Relaxed crystal structures

Li4H (R-3m), relaxed in r2SCAN:
{"group": "R-3m", "cell": {"a": 2.923, "c": 30.801}, "sites": [["Li", "6c", 0, 0, 0.2088], ["Li", "6c", 0, 0, 0.3716], ["H", "3a", 0, 0, 0]]}

Li3In2 (R-3m), relaxed in r2SCAN:
{"group": "R-3m", "cell": {"a": 4.728, "c": 14.663}, "sites": [["Li", "3a", 0, 0, 0], ["Li", "6c", 0, 0, 0.4034], ["In", "6c", 0, 0, 0.2072]]}

Li2Ag3 (R-3m), relaxed in r2SCAN:
{"group": "R-3m", "cell": {"a": 2.888, "c": 34.055}, "sites": [["Ag", "3a", 0, 0, 0], ["Li", "6c", 0, 0, 0.3994], ["Ag", "6c", 0, 0, 0.2024]]}

Li3Pt2 (R-3m), relaxed in r2SCAN:
{"group": "R-3m", "cell": {"a": 2.758, "c": 32.88}, "sites": [["Li", "3a", 0, 0, 0], ["Li", "6c", 0, 0, 0.1262], ["Pt", "6c", 0, 0, 0.2694]]}

Li2PdAg2 (R-3m), relaxed in r2SCAN:
{"group": "R-3m", "cell": {"a": 2.835, "c": 33.268}, "sites": [["Pd", "3a", 0, 0, 0], ["Li", "6c", 0, 0, 0.3938], ["Ag", "6c", 0, 0, 0.2042]]}

Li2PtAg2 (R-3m), relaxed in r2SCAN:
{"group": "R-3m", "cell": {"a": 2.808, "c": 33.623}, "sites": [["Pt", "3a", 0, 0, 0], ["Li", "6c", 0, 0, 0.3939], ["Ag", "6c", 0, 0, 0.2042]]}

Li2PdCu2 (R-3m), relaxed in PBEsol:
{"group": "R-3m", "cell": {"a": 2.638, "c": 31.574}, "sites": [["Pd", "3a", 0, 0, 0], ["Li", "6c", 0, 0, 0.4006], ["Cu", "6c", 0, 0, 0.1985]]}

Li3Pd2 (R-3m), relaxed in PBEsol:
{"group": "R-3m", "cell": {"a": 4.199, "c": 13.068}, "sites": [["Li", "3a", 0, 0, 0], ["Li", "6c", 0, 0, 0.1983], ["Pd", "6c", 0, 0, 0.3959]]}

Li2MgAl2 (R-3m), relaxed in PBEsol:
{"group": "R-3m", "cell": {"a": 4.499, "c": 14.377}, "sites": [["Mg", "3a", 0, 0, 0], ["Li", "6c", 0, 0, 0.4059], ["Al", "6c", 0, 0, 0.2029]]}

Li2PdAu2 (R-3m), relaxed in r2SCAN:
{"group": "R-3m", "cell": {"a": 2.827, "c": 32.971}, "sites": [["Pd", "3a", 0, 0, 0], ["Li", "6c", 0, 0, 0.3952], ["Au", "6c", 0, 0, 0.1261]]}

Li2PdAg2 (I4/mmm), relaxed in r2SCAN:
{"group": "I4/mmm", "cell": {"a": 3.016, "c": 16.182}, "sites": [["Pd", "2a", 0, 0, 0], ["Li", "4e", 0, 0, 0.4122], ["Ag", "4e", 0, 0, 0.19]]}

Li2PdAg2 (P4/mmm), relaxed in r2SCAN:
{"group": "P4/mmm", "cell": {"a": 4.186, "c": 16.95}, "sites": [["Li", "1a", 0, 0, 0], ["Li", "1c", 0.5, 0.5, 0], ["Pd", "4i", 0, 0.5, 0.0887], ["Li", "2g", 0, 0, 0.1732], ["Li", "2h", 0.5, 0.5, 0.1744], ["Ag", "4i", 0, 0.5, 0.2738], ["Li", "2g", 0, 0, 0.3856], ["Ag", "2h", 0.5, 0.5, 0.3868], ["Ag", "2e", 0, 0.5, 0.5]]}
